Relaxed structures: Cmcm Ca3VN3(100) on C2/c BiVO4(010)

1 cell of Ca3VN3(100) on 2 of BiVO4(010), with [001] along [001]; the film is strained by +1.3% and −0.8% in the plane and +0.1% along its normal. The learned potential PET-MAD placed the film on the substrate, for up to three pairs of terminations. DFT then relaxed up to 6 Å on each side of the interface, with the rest of the substrate held and the rest of the film rigid, and the same atoms of each slab alone.

The interface (16 Bi, 36 Ca, 36 N, 64 O and 28 V atoms), relaxed in r2SCAN+rVV10:
180
Lattice="5.1104 0 0 0.0033 10.2354 0 0 0 64" pbc="T T F"
O 2.406 1.825 7.741
O 2.408 6.943 7.741
O 0.123 3.327 7.77
O 0.125 8.445 7.77
V 1.275 2.559 8.697
Bi 3.843 5.098 8.728
V 1.276 7.677 8.697
Bi 3.845 10.215 8.728
O 0.452 1.229 9.582
O 2.111 3.873 9.594
O 0.453 6.346 9.582
O 2.112 8.99 9.594
O 3.075 1.259 10.539
O 4.592 3.86 10.54
O 3.077 6.377 10.539
O 4.594 8.977 10.54
Bi 1.28 0.001 11.443
V 3.83 2.558 11.439
Bi 1.282 5.119 11.443
V 3.832 7.675 11.439
O 5.068 1.871 12.379
O 2.597 3.245 12.384
O 5.07 6.989 12.379
O 2.599 8.363 12.384
O 2.556 0.724 13.47
O 0.001 4.394 13.47
O 2.557 5.841 13.47
O 0.003 9.512 13.47
V 3.833 0 14.387
Bi 1.278 2.559 14.392
V 3.834 5.118 14.387
Bi 1.28 7.677 14.392
O 4.546 1.271 15.308
O 3.121 3.847 15.308
O 4.548 6.388 15.308
O 3.123 8.965 15.308
O 1.991 1.271 16.376
O 0.566 3.847 16.376
O 1.992 6.388 16.376
O 0.568 8.965 16.376
V 1.278 0 17.298
Bi 3.834 2.559 17.293
V 1.279 5.118 17.298
Bi 3.835 7.677 17.293
O 0.001 0.724 18.214
O 2.556 4.394 18.214
O 0.002 5.841 18.214
O 2.558 9.512 18.214
O 2.555 1.835 19.253
O 0.001 3.282 19.253
O 2.557 6.953 19.253
O 0.003 8.4 19.253
Bi 3.833 0 20.174
V 1.278 2.559 20.169
Bi 3.834 5.118 20.174
V 1.28 7.676 20.169
O 0.565 1.288 21.09
O 1.992 3.83 21.09
O 0.567 6.406 21.09
O 1.993 8.947 21.09
O 3.12 1.288 22.158
O 4.547 3.829 22.158
O 3.122 6.406 22.158
O 4.548 8.947 22.158
Bi 1.278 0 23.075
V 3.834 2.559 23.08
Bi 1.279 5.118 23.075
V 3.835 7.677 23.08
O 0 1.835 23.996
O 2.557 3.282 23.996
O 0.002 6.953 23.996
O 2.558 8.4 23.996
O 5.112 9.497 25.046
O 2.505 0.731 25.11
O 5.088 4.385 25.116
O 2.503 5.805 25.093
Bi 1.288 2.548 25.846
Bi 1.251 7.742 25.793
V 3.857 0.049 25.994
V 3.814 5.14 25.998
O 4.54 1.414 26.86
O 4.484 6.516 26.853
O 3.064 9.011 26.96
O 3.1 3.927 27.081
O 0.503 9.155 27.831
O 1.91 1.547 28.172
O 0.431 4.212 28.471
Bi 3.897 7.791 28.571
Bi 3.864 2.729 28.718
V 1.338 0.052 28.84
O 1.934 6.654 28.773
V 1.423 5.139 29.508
O 2.624 9.402 29.682
O 2.757 4.172 30.087
O 0.285 0.293 30.161
O 0.573 5.711 30.848
Ca 1.148 7.979 30.904
Ca 3.663 10.234 31.562
Ca 3.048 3.832 32.494
N 2.533 1.565 32.734
N 4.851 8.272 32.656
V 0.843 1.766 33.15
N 0.471 3.472 33.127
Ca 0.459 5.877 33.207
N 2.934 6.109 33.273
V 3.275 7.845 33.327
N 0.549 1.107 34.778
N 3.032 8.63 34.906
Ca 0.56 8.793 34.91
Ca 3.128 0.999 34.954
Ca 0.47 3.6 35.537
Ca 3.015 5.876 35.623
N 3.049 3.504 35.801
N 0.462 6.042 35.783
Ca 0.495 0.796 37.415
N 3.049 0.969 37.411
V 3.049 2.782 37.411
V 0.497 6.811 37.413
N 0.497 8.625 37.412
Ca 3.051 8.798 37.412
N 3.051 3.518 39.062
N 0.494 6.073 39.062
Ca 0.495 3.627 39.234
Ca 3.051 5.966 39.232
Ca 3.049 0.85 39.845
Ca 0.496 8.742 39.845
N 0.493 0.95 40.019
N 3.052 8.641 40.015
V 0.495 1.694 41.666
N 0.496 3.507 41.664
Ca 3.05 3.68 41.664
Ca 0.496 5.914 41.668
N 3.05 6.086 41.664
V 3.05 7.899 41.664
N 0.492 0.956 43.315
N 3.053 8.636 43.315
Ca 3.049 0.849 43.484
Ca 0.497 8.744 43.486
Ca 0.495 3.624 44.097
Ca 3.051 5.968 44.097
N 3.05 3.524 44.267
N 0.495 6.067 44.272
Ca 0.495 0.796 45.92
N 3.049 0.969 45.916
V 3.049 2.782 45.916
V 0.497 6.811 45.918
N 0.497 8.625 45.917
Ca 3.051 8.798 45.916
N 3.051 3.518 47.567
N 0.494 6.073 47.567
Ca 0.495 3.627 47.738
Ca 3.051 5.966 47.736
Ca 3.049 0.85 48.35
Ca 0.496 8.742 48.349
N 0.493 0.95 48.524
N 3.052 8.641 48.52
V 0.495 1.694 50.17
N 0.496 3.507 50.169
Ca 3.05 3.68 50.168
Ca 0.496 5.914 50.172
N 3.05 6.086 50.168
V 3.05 7.899 50.168
N 0.484 0.944 51.802
N 3.042 8.655 51.798
Ca 3.043 0.882 51.941
Ca 0.491 8.714 51.94
Ca 0.493 3.632 52.584
Ca 3.048 5.95 52.584
N 3.045 3.496 52.738
N 0.491 6.091 52.742
Ca 0.488 0.726 54.297
N 3.039 0.949 54.303
N 0.487 8.642 54.298
Ca 3.045 8.863 54.289
V 3.049 2.742 54.39
V 0.495 6.848 54.392
N 3.035 3.641 55.922
N 0.482 5.956 55.928
Ca 0.488 3.746 56.209
Ca 3.043 5.846 56.213

The strained slab of Cmcm Ca3VN3(100) alone (36 Ca, 36 N and 12 V atoms), relaxed in r2SCAN+rVV10:
84
Lattice="5.1104 0 0 0.0033 10.2354 0 0 0 38.4" pbc="T T F"
Ca 3.057 0.74 6.777
Ca 0.506 8.857 6.777
N 0.489 0.844 7.026
N 3.047 8.754 7.025
V 0.508 1.741 8.576
V 3.066 7.859 8.577
N 0.503 3.532 8.665
Ca 3.064 3.746 8.709
Ca 0.51 5.854 8.711
N 3.058 6.068 8.666
N 0.508 0.991 10.229
N 3.066 8.61 10.229
Ca 3.064 0.846 10.38
Ca 0.512 8.755 10.38
Ca 0.508 3.586 11.05
Ca 3.065 6.013 11.051
N 3.063 3.543 11.19
N 0.509 6.056 11.192
Ca 0.51 0.799 12.824
N 3.064 0.973 12.82
V 3.064 2.785 12.82
V 0.512 6.815 12.822
N 0.513 8.629 12.821
Ca 3.067 8.802 12.821
N 3.067 3.522 14.472
N 0.509 6.077 14.471
Ca 0.51 3.63 14.643
Ca 3.066 5.97 14.641
Ca 3.064 0.854 15.254
Ca 0.512 8.745 15.254
N 0.509 0.953 15.428
N 3.067 8.645 15.424
V 0.51 1.698 17.075
N 0.511 3.511 17.073
Ca 3.065 3.684 17.073
Ca 0.511 5.917 17.077
N 3.066 6.09 17.073
V 3.066 7.903 17.073
N 0.507 0.959 18.724
N 3.069 8.64 18.724
Ca 3.064 0.852 18.893
Ca 0.512 8.748 18.895
Ca 0.51 3.628 19.506
Ca 3.066 5.972 19.506
N 3.065 3.527 19.676
N 0.51 6.071 19.68
Ca 0.51 0.799 21.329
N 3.064 0.973 21.325
V 3.064 2.785 21.325
V 0.512 6.815 21.327
N 0.513 8.629 21.326
Ca 3.067 8.802 21.325
N 3.067 3.522 22.976
N 0.509 6.077 22.976
Ca 0.51 3.63 23.147
Ca 3.066 5.97 23.145
Ca 3.064 0.854 23.759
Ca 0.512 8.745 23.758
N 0.509 0.953 23.933
N 3.067 8.645 23.928
V 0.51 1.698 25.579
N 0.511 3.511 25.578
Ca 3.065 3.684 25.578
Ca 0.511 5.917 25.581
N 3.066 6.09 25.577
V 3.066 7.903 25.577
N 0.499 0.948 27.211
N 3.057 8.659 27.207
Ca 3.058 0.885 27.35
Ca 0.507 8.718 27.349
Ca 0.509 3.636 27.993
Ca 3.063 5.954 27.994
N 3.06 3.499 28.147
N 0.506 6.095 28.151
Ca 0.503 0.73 29.707
N 3.054 0.952 29.712
N 0.502 8.645 29.707
Ca 3.06 8.866 29.698
V 3.064 2.746 29.799
V 0.511 6.852 29.801
N 3.05 3.645 31.331
N 0.497 5.96 31.337
Ca 0.503 3.749 31.619
Ca 3.058 5.85 31.622

The interface (16 Bi, 36 Ca, 36 N, 64 O and 28 V atoms), relaxed in r2SCAN+rVV10:
180
Lattice="5.1104 0 0 0.0033 10.2354 0 0 0 64" pbc="T T F"
O 2.017 1.145 7.579
O 0.517 3.979 7.584
O 2.018 6.263 7.579
O 0.519 9.097 7.584
V 1.276 0.001 8.521
V 1.277 5.119 8.521
Bi 3.841 2.563 8.555
Bi 3.843 7.68 8.555
O 5.075 0.831 9.427
O 2.606 4.291 9.407
O 5.077 5.949 9.427
O 2.608 9.409 9.407
O 2.585 1.801 10.367
O 5.09 3.321 10.36
O 2.587 6.919 10.367
O 5.092 8.439 10.36
Bi 3.835 -0.001 11.264
V 1.279 2.558 11.262
Bi 3.837 5.117 11.264
V 1.281 7.675 11.262
O 0.594 1.327 12.208
O 1.96 3.794 12.202
O 0.595 6.445 12.208
O 1.961 8.912 12.202
O 3.12 1.288 13.31
O 4.547 3.829 13.31
O 3.122 6.406 13.31
O 4.548 8.947 13.31
Bi 1.278 0 14.227
V 3.834 2.559 14.232
Bi 1.279 5.118 14.227
V 3.835 7.677 14.232
O 0 1.835 15.148
O 2.557 3.282 15.148
O 0.002 6.953 15.148
O 2.558 8.4 15.148
O 2.556 0.724 16.186
O 0.001 4.394 16.186
O 2.557 5.841 16.186
O 0.003 9.512 16.186
V 3.833 0 17.102
Bi 1.278 2.559 17.107
V 3.834 5.118 17.102
Bi 1.28 7.677 17.107
O 4.546 1.271 18.024
O 3.121 3.847 18.024
O 4.548 6.388 18.024
O 3.123 8.965 18.024
O 1.991 1.271 19.092
O 0.566 3.847 19.092
O 1.992 6.388 19.092
O 0.568 8.965 19.092
V 1.278 0 20.014
Bi 3.834 2.559 20.009
V 1.279 5.118 20.014
Bi 3.835 7.677 20.009
O 0.001 0.724 20.93
O 2.556 4.394 20.93
O 0.002 5.841 20.93
O 2.558 9.512 20.93
O 2.555 1.835 21.968
O 0.001 3.282 21.968
O 2.557 6.953 21.968
O 0.003 8.4 21.968
Bi 3.833 0 22.89
V 1.278 2.559 22.884
Bi 3.834 5.118 22.89
V 1.28 7.676 22.884
O 0.565 1.288 23.806
O 1.992 3.83 23.806
O 0.567 6.406 23.806
O 1.993 8.947 23.806
O 3.115 1.289 24.889
O 4.538 3.919 24.94
O 3.121 6.408 24.929
O 4.578 8.993 24.886
Bi 1.279 10.221 25.59
Bi 1.261 5.165 25.716
V 3.876 2.554 25.8
V 3.887 7.681 25.815
O 0.083 1.807 26.605
O 0.126 7.037 26.694
O 2.622 8.501 26.724
O 2.589 3.179 26.851
O 2.822 5.974 27.933
O 0.071 4.254 27.976
O 0.689 9.96 28.401
Bi 1.426 2.391 28.504
Bi 1.614 7.835 28.597
O 3.285 1.067 28.701
V 3.843 4.925 28.842
O 3.617 8.479 29.196
V 4.287 10.084 29.293
O 2.706 3.834 29.622
O 4.51 5.72 30.219
O 4.583 10.175 30.941
Ca 1.581 5.263 31.151
Ca 4.217 7.72 31.265
N 1.712 7.509 31.558
N 2.42 4.366 33.018
Ca 4.349 0.145 33.221
V 1.746 8.294 33.218
Ca 1.777 2.202 33.393
V 4.09 4.199 33.445
N 1.853 10.052 33.356
N 4.434 2.468 33.496
N 1.762 7.567 34.888
N 4.332 4.935 35.035
Ca 1.731 5.111 35.103
Ca 4.31 7.486 35.112
Ca 1.794 10.107 35.721
Ca 4.358 2.24 35.83
N 1.804 2.342 35.946
N 4.353 10.047 35.913
V 1.781 3.127 37.561
N 1.782 4.94 37.56
Ca 4.336 5.113 37.559
Ca 1.782 7.346 37.563
N 4.337 7.519 37.559
V 4.337 9.332 37.559
N 1.778 2.389 39.21
N 4.34 10.069 39.21
Ca 4.335 2.281 39.379
Ca 1.783 10.177 39.381
Ca 1.781 5.057 39.992
Ca 4.337 7.401 39.993
N 4.336 4.957 40.163
N 1.781 7.5 40.167
Ca 1.781 2.229 41.815
N 4.335 2.402 41.811
V 4.335 4.215 41.811
V 1.783 8.245 41.813
N 1.784 10.058 41.812
Ca 4.338 10.231 41.812
N 4.338 4.951 43.462
N 1.78 7.506 43.462
Ca 1.781 5.06 43.634
Ca 4.337 7.399 43.631
Ca 4.335 2.283 44.245
Ca 1.783 10.175 44.245
N 1.78 2.383 44.419
N 4.338 10.074 44.415
V 1.781 3.127 46.065
N 1.782 4.94 46.064
Ca 4.336 5.113 46.064
Ca 1.782 7.346 46.067
N 4.337 7.519 46.063
V 4.337 9.332 46.063
N 1.778 2.389 47.714
N 4.34 10.069 47.715
Ca 4.335 2.281 47.884
Ca 1.783 10.177 47.886
Ca 1.781 5.057 48.497
Ca 4.337 7.401 48.497
N 4.336 4.957 48.667
N 1.781 7.5 48.671
Ca 1.781 2.229 50.32
N 4.335 2.402 50.316
V 4.335 4.215 50.316
V 1.783 8.245 50.318
N 1.784 10.058 50.316
Ca 4.338 10.231 50.316
N 4.327 4.97 51.946
N 1.772 7.495 51.95
Ca 1.776 5.03 52.088
Ca 4.331 7.432 52.088
Ca 4.333 2.266 52.732
Ca 1.781 10.183 52.731
N 1.776 2.406 52.89
N 4.333 10.046 52.886
N 1.771 4.957 54.446
Ca 4.33 5.178 54.437
Ca 1.776 7.277 54.445
V 1.78 3.163 54.539
N 4.327 7.499 54.451
V 4.337 9.293 54.538
N 1.767 2.271 56.076
N 4.323 10.192 56.069
Ca 1.773 0.061 56.357
Ca 4.327 2.161 56.36
